Relaxed structures from a DFT study of an O vacancy near the interface of amorphous SiO2 on amorphous InGaZnO4 (model 2)

They can include metastable forms and reference structures, such as a clean host or a free molecule. Learned potentials proposed many of the starting structures, and made any amorphous part.

A reaction's end (FGa20HIn20O149Si35Zn20), relaxed in HSE06:
246
Lattice="11 0 0 0 11 0 0 0 26.7144" pbc="T T T"
In 8.338 5.669 0.038
O 6.946 1.386 0.119
In 10.995 9.041 0.071
O 3.528 9.06 0.126
Zn 9.007 1.141 0.199
O 7.225 3.877 0.513
Zn 10.703 3.503 0.615
O 6.731 6.857 0.735
Zn 5.869 0.081 0.924
O 6.815 9.424 0.908
O 9.747 10.553 0.981
Ga 2.544 10.535 1.102
Zn 2.677 7.572 1.221
O 9.789 7.863 1.351
O 9.489 2.39 1.741
Zn 2.332 2.59 1.72
O 3.986 6.274 1.713
O 4.23 0.026 1.799
O 1.464 9.183 1.806
O 0.972 4.082 2.025
O 9.05 5.328 2.049
O 1.635 0.872 2.146
Zn 10.731 6.534 2.324
In 8.517 9.24 2.266
Zn 10.557 0.76 2.424
In 7.901 3.433 2.586
In 5.75 6.67 2.594
O 1.512 6.843 2.939
O 3.509 3.362 2.968
In 2.876 5.285 3.21
O 6.604 2.039 3.396
O 7.478 7.653 3.452
Ga 4.558 10.288 3.486
O 8.932 10.83 3.532
O 6.765 5.085 3.644
Ga 1.639 8.603 3.633
O 3.533 8.784 3.732
In 0.094 3.641 3.841
Ga 8.504 5.991 3.796
O 6.355 10.213 3.776
Zn 4.803 2.426 4.022
O 0.161 1.662 4.223
Zn 1.912 0.838 4.253
Ga 7.367 0.681 4.414
O 9.155 4.06 4.373
O 4.454 6.291 4.423
O 10.089 6.695 4.399
O 3.855 0.65 4.511
O 0.921 10.026 4.614
Zn 10.091 0.125 5.143
O 1.553 4.672 5.091
Zn 6.883 8.699 5.117
Ga 5.743 5.167 5.33
Ga 3.72 7.745 5.462
O 1.79 7.805 5.543
O 8.616 1.352 5.648
O 4.562 3.692 5.584
O 5.029 9.04 5.976
In 0.259 6.37 6.105
O 6.637 6.74 6.14
O 8.315 9.579 6.096
Ga 2.778 3.656 6.152
O 6.16 0.99 6.275
O 2.357 1.849 6.294
In 9.008 3.256 6.385
O 7.045 4.238 6.412
In 4.302 0.102 6.533
Ga 1.101 9.516 6.462
O 0.008 0.01 6.919
O 3.952 6.716 7.042
O 9.548 5.331 7.083
Zn 7.849 0.402 7.285
Zn 6.163 2.711 7.303
Ga 7.735 5.809 7.323
O 2.698 9.912 7.277
Ga 0.885 1.533 7.416
O 10.859 3.049 7.375
O 10.878 8.358 7.442
Zn 5.552 7.768 7.497
Ga 9.054 8.851 7.568
O 2.827 4.154 7.908
O 8.052 2.299 8.142
O 1.049 6.117 8.168
O 8.222 7.409 8.336
Ga 2.959 5.989 8.378
O 4.395 0.653 8.612
Zn 10.892 4.57 8.586
O 8.379 10.136 8.773
Zn 3.324 2.545 8.899
O 5.41 3.092 9.041
O 1.625 1.524 9.104
O 7.185 5.276 9.068
O 5.428 8.777 9.057
Ga 0.653 7.845 9.224
In 3.55 9.726 9.181
O 2.558 7.757 9.542
Ga 8.593 2.736 9.824
O 4.169 5.786 9.825
Ga 8.695 6.216 9.822
Ga 5.657 4.682 9.943
O 0.5 9.6 10.049
Zn 9.839 10.611 10
O 9.946 1.541 10.193
O 9.492 4.424 10.151
O 10.311 7.114 10.234
In 7.044 9.013 10.281
In 5.28 1.383 10.429
Ga 0.667 2.027 10.559
O 3.693 2.663 10.883
O 1.014 3.797 11.015
O 7.37 2.201 11.135
O 3.479 10.585 11.063
Ga 3.674 7.081 11.153
O 7.852 7.183 11.157
O 6.106 10.675 11.293
O 8.732 9.793 11.502
Ga 2.736 3.897 11.743
In 1.562 10.131 11.749
O 5.97 4.768 11.764
O 5.263 7.878 11.886
Zn 10.557 4.716 12.002
O 0.886 1.113 12.134
In 9.641 8.009 12.217
O 3.004 5.672 12.272
O 2.679 8.274 12.263
In 7.645 0.435 12.433
Zn 6.973 3.432 12.745
In 4.388 9.653 12.746
In 6.671 6.466 12.767
O 10.732 6.379 12.868
Zn 1.433 7.098 13.2
O 0.315 9.089 13.325
O 6.225 1.843 13.512
O 2.605 3.425 13.523
O 8.072 4.789 13.669
O 8.088 7.732 13.745
O 10.38 3.613 13.837
O 2.459 10.506 13.785
O 8.97 0.676 13.89
In 0.91 2.15 13.893
O 5.623 10.464 14.161
In 3.474 5.114 14.3
O 5.302 6.22 14.438
Si 1.162 9.886 14.492
Si 5.657 0.964 14.755
Si 9.155 4.223 14.793
O 0.179 0.088 15.01
O 2.222 6.593 15.031
O 4.197 1.499 15.234
Si 9.54 10.959 15.182
Si 8.209 8.084 15.314
O 9.019 9.463 15.412
O 8.334 3.007 15.51
O 4.112 8.246 15.666
O 1.677 2.376 15.76
Si 5.351 7.205 15.756
O 1.515 8.977 15.772
O 6.687 8.062 15.893
Si 2.584 7.81 16.049
O 6.627 1.099 16.056
Si 3.225 2.359 16.152
O 3.865 3.949 16.171
O 9.019 7.055 16.218
H 1.1 3.63 16.279
O 9.21 0.76 16.538
Si 7.995 1.817 16.538
F 0.844 4.527 16.533
Si 9.374 5.619 16.867
O 5.099 6.166 16.972
Si 4.627 4.706 17.453
O 2.591 7.481 17.608
O 3.206 1.883 17.679
O 8.138 5.009 17.76
O 5.856 3.804 17.886
O 7.939 2.372 18.05
O 10.408 6.058 18.069
O 0.792 0.705 18.412
Si 7.36 3.806 18.492
O 3.61 4.816 18.669
Si 2.061 1.689 18.8
Si 2.522 7.857 19.174
O 9.89 9.721 19.236
O 1.432 3.098 19.257
O 2.94 9.389 19.449
Si 10.773 6.457 19.591
O 1.046 7.45 19.638
Si 10.874 10.992 19.559
O 2.932 0.998 19.975
O 7.354 3.921 20.096
O 3.558 7.003 20.053
Si 3.749 5.419 20.173
O 9.934 1.079 20.326
O 0.092 5.076 20.406
O 9.65 7.359 20.367
Si 2.559 10.532 20.535
Si 1.228 3.938 20.624
Si 9.287 8.925 20.564
O 0.963 10.475 20.653
O 5.21 5.227 20.756
O 7.698 9.003 20.933
O 2.609 4.687 21.037
Si 6.481 4.458 21.352
Si 9.402 0.532 21.764
O 0.938 2.832 21.763
O 9.814 9.916 21.8
O 7.783 0.491 21.86
O 3.205 10.388 21.977
O 5.899 3.238 22.232
O 7.335 5.488 22.219
Si 7.262 9.967 22.195
O 5.672 9.843 22.295
O 10.034 1.454 22.923
Si 4.425 10.576 22.994
Si 0.437 2.235 23.166
O 4.868 1.091 23.309
O 9.606 4.974 23.386
O 8.828 7.383 23.362
Si 8.251 5.868 23.49
Si 5.311 2.608 23.577
O 7.857 9.699 23.69
O 1.374 1.21 24.019
O 3.961 3.344 24.15
O 0.438 3.459 24.202
O 0.931 5.983 24.283
Si 8.88 8.64 24.379
O 3.952 9.912 24.375
Si 10.762 4.878 24.483
O 6.45 2.769 24.729
O 3.203 7.363 24.781
O 7.521 5.609 24.876
O 10.308 9.15 24.851
Si 2.057 6.374 25.376
Si 4.012 8.649 25.365
O 5.583 8.273 25.472
Si 1.205 1.277 25.644
Si 3.467 3.519 25.677
O 8.169 8.144 25.78
O 2.787 4.968 25.875
O 10.205 4.89 26.026
O 10.787 1.831 26.184
O 2.369 2.386 26.225
Si 6.347 2.846 26.348
O 1.546 10.827 26.26
Si 6.757 8.201 26.546
O 4.751 3.153 26.635
O 1.316 7.138 26.588

A reaction's end (FGa20HIn20O149Si35Zn20), relaxed in HSE06:
246
Lattice="11 0 0 0 11 0 0 0 26.7144" pbc="T T T"
In 8.293 5.709 0.049
O 6.931 1.421 0.114
In 10.996 9.041 0.114
O 3.533 9.088 0.144
Zn 8.991 1.161 0.197
O 7.198 3.907 0.531
Zn 10.67 3.546 0.616
O 6.649 6.869 0.736
O 6.788 9.451 0.933
Zn 5.87 0.129 0.95
O 9.724 10.566 0.971
Ga 2.534 10.559 1.101
Zn 2.689 7.598 1.248
O 9.778 7.883 1.394
O 9.477 2.408 1.741
Zn 2.306 2.591 1.716
O 3.953 6.254 1.705
O 4.217 0.053 1.797
O 1.463 9.203 1.812
O 0.955 4.096 2.026
O 9.022 5.339 2.045
O 1.612 0.876 2.149
Zn 10.702 6.527 2.339
In 8.487 9.243 2.276
Zn 10.533 0.759 2.416
In 7.872 3.425 2.584
In 5.708 6.649 2.603
O 1.484 6.845 2.933
O 3.476 3.345 2.977
In 2.827 5.268 3.187
O 6.578 2.009 3.365
O 7.445 7.632 3.443
Ga 4.546 10.26 3.456
O 8.904 10.825 3.525
O 6.736 5.061 3.628
Ga 1.622 8.594 3.628
O 3.525 8.753 3.708
In 0.061 3.618 3.823
Ga 8.471 5.982 3.792
O 6.34 10.185 3.757
Zn 4.778 2.39 3.995
O 0.128 1.643 4.211
Zn 1.894 0.831 4.253
Ga 7.33 0.665 4.418
O 9.129 4.052 4.359
O 4.422 6.251 4.411
O 10.053 6.69 4.4
O 3.846 0.612 4.493
O 0.904 10.009 4.602
Zn 10.07 0.094 5.122
O 1.523 4.654 5.066
Zn 6.867 8.674 5.099
Ga 5.718 5.125 5.309
Ga 3.698 7.708 5.444
O 1.772 7.777 5.525
O 8.609 1.332 5.625
O 4.549 3.645 5.571
O 5.021 8.987 5.96
Ga 2.752 3.619 6.102
In 0.232 6.342 6.085
O 6.625 6.696 6.11
O 8.297 9.544 6.083
O 6.164 0.933 6.212
O 2.32 1.816 6.214
In 9.003 3.228 6.365
O 7.031 4.196 6.375
Ga 1.076 9.478 6.443
In 4.31 0.028 6.489
O 10.976 10.964 6.899
O 3.938 6.673 7.015
O 9.534 5.294 7.069
Zn 6.146 2.656 7.232
O 2.683 9.862 7.235
Zn 7.859 0.36 7.262
O 10.854 3.002 7.344
Ga 7.721 5.761 7.289
Ga 0.873 1.485 7.357
O 10.854 8.313 7.415
Zn 5.55 7.705 7.472
Ga 9.033 8.804 7.553
O 2.78 4.104 7.86
O 8.033 2.249 8.091
O 1.041 6.087 8.13
Ga 2.934 5.936 8.333
O 8.186 7.367 8.322
O 4.422 0.547 8.551
Zn 10.953 4.498 8.57
Zn 3.324 2.502 8.843
O 8.364 10.086 8.761
O 1.66 1.431 9.018
O 5.366 3.018 8.952
O 7.154 5.221 9.028
O 5.413 8.678 9.049
In 3.541 9.649 9.13
Ga 0.643 7.79 9.192
O 2.549 7.714 9.533
Ga 8.599 2.65 9.766
Ga 5.606 4.61 9.843
O 4.119 5.715 9.774
Ga 8.689 6.133 9.772
O 0.499 9.529 10.021
Zn 9.838 10.535 9.984
O 9.963 1.473 10.12
O 9.483 4.345 10.062
O 10.297 7.037 10.176
In 7.046 8.897 10.255
In 5.238 1.248 10.376
Ga 0.696 1.959 10.461
O 3.701 2.582 10.824
O 1.091 3.76 10.778
O 7.329 2.047 11.013
O 3.508 10.532 11.011
Ga 3.697 7.033 11.116
O 7.87 7.076 11.144
O 6.093 10.546 11.285
O 8.737 9.677 11.474
Ga 2.768 3.878 11.631
O 5.812 4.705 11.672
In 1.592 10.057 11.705
Zn 10.625 4.63 11.795
O 5.305 7.788 11.855
O 0.916 1.03 12.012
O 2.99 5.646 12.226
In 9.668 7.886 12.191
O 2.74 8.244 12.267
In 7.644 0.339 12.367
Zn 6.748 3.274 12.523
In 6.691 6.322 12.712
O 10.821 6.253 12.739
In 4.442 9.597 12.696
Zn 1.475 7.029 13.172
O 10.301 3.232 13.31
O 7.995 4.536 13.293
O 0.333 8.971 13.283
O 6.12 1.714 13.39
O 2.623 3.383 13.402
O 2.391 10.524 13.733
In 1 2.02 13.79
O 8.207 7.474 13.789
O 8.818 0.421 13.936
In 3.486 5.042 14.241
O 5.538 10.396 14.223
Si 9.182 3.974 14.265
O 5.338 6.12 14.399
Si 1.142 9.819 14.445
Si 5.596 0.931 14.72
H 9.838 5.078 14.924
O 0.115 10.966 14.98
O 2.241 6.498 15.06
O 4.16 1.487 15.245
Si 9.494 10.774 15.207
O 8.516 2.989 15.378
Si 8.312 7.849 15.356
O 9.114 9.235 15.499
O 1.621 2.378 15.648
O 4.164 8.147 15.648
Si 5.4 7.101 15.721
O 1.569 8.916 15.704
O 6.773 7.896 15.887
O 6.626 1.215 15.951
Si 2.624 7.754 16.031
Si 3.131 2.36 16.106
O 3.839 3.933 16.14
O 9.089 6.781 16.279
Si 8.051 1.831 16.409
O 9.136 0.643 16.511
O 5.136 6.09 16.949
F 10.508 4.753 17.104
Si 4.636 4.641 17.424
Si 9.428 5.824 17.518
O 2.566 7.528 17.616
O 3.097 1.968 17.659
O 8.021 2.417 17.916
O 5.869 3.743 17.872
O 8.107 5.067 18.021
O 0.716 0.857 18.502
Si 7.351 3.735 18.529
O 3.64 4.818 18.653
O 10.074 6.68 18.693
Si 2.009 1.826 18.832
Si 2.649 7.954 19.173
O 1.434 3.249 19.335
O 3.005 9.507 19.414
O 9.902 9.822 19.475
Si 10.866 0.132 19.687
O 1.256 7.547 19.841
O 3.772 7.091 19.93
O 2.924 1.121 19.974
O 7.322 3.698 20.14
Si 3.864 5.499 20.113
Si 10.899 6.735 20.071
O 9.933 1.235 20.447
Si 2.602 10.637 20.515
O 0.185 5.23 20.61
Si 1.33 4.08 20.719
O 5.333 5.26 20.66
O 1.011 10.578 20.701
Si 9.429 9.139 20.907
O 2.724 4.846 21.044
O 10.023 7.655 21.063
O 7.826 9.142 21.169
Si 6.498 4.404 21.348
Si 9.392 0.778 21.914
O 1.073 2.969 21.859
O 3.282 10.444 21.932
O 7.779 0.65 22.048
O 9.901 10.216 22.064
O 7.405 5.404 22.198
O 5.79 3.28 22.253
O 5.723 9.92 22.431
Si 7.305 10.107 22.388
O 10.007 1.784 23.004
Si 4.416 10.627 23.036
Si 0.487 2.402 23.24
O 4.806 1.143 23.386
O 9.642 5.071 23.428
O 8.658 7.43 23.42
Si 8.224 5.869 23.512
Si 5.249 2.662 23.618
O 7.893 9.817 23.878
O 1.354 1.285 24.043
O 3.907 3.404 24.189
O 0.531 3.599 24.301
O 0.933 6.104 24.308
O 3.874 9.94 24.378
Si 10.781 4.992 24.539
Si 8.851 8.641 24.47
O 6.41 2.823 24.742
O 3.235 7.379 24.813
O 7.485 5.56 24.881
O 10.319 9.054 24.897
Si 2.065 6.429 25.412
Si 4.007 8.691 25.378
O 5.591 8.362 25.46
Si 1.185 1.312 25.669
Si 3.432 3.563 25.721
O 2.75 5.007 25.923
O 8.156 8.112 25.866
O 10.197 4.984 26.069
O 10.762 1.872 26.186
O 2.347 2.414 26.267
O 1.529 10.857 26.264
Si 6.32 2.883 26.361
O 1.326 7.189 26.622
Si 6.716 8.229 26.579
O 4.726 3.187 26.662
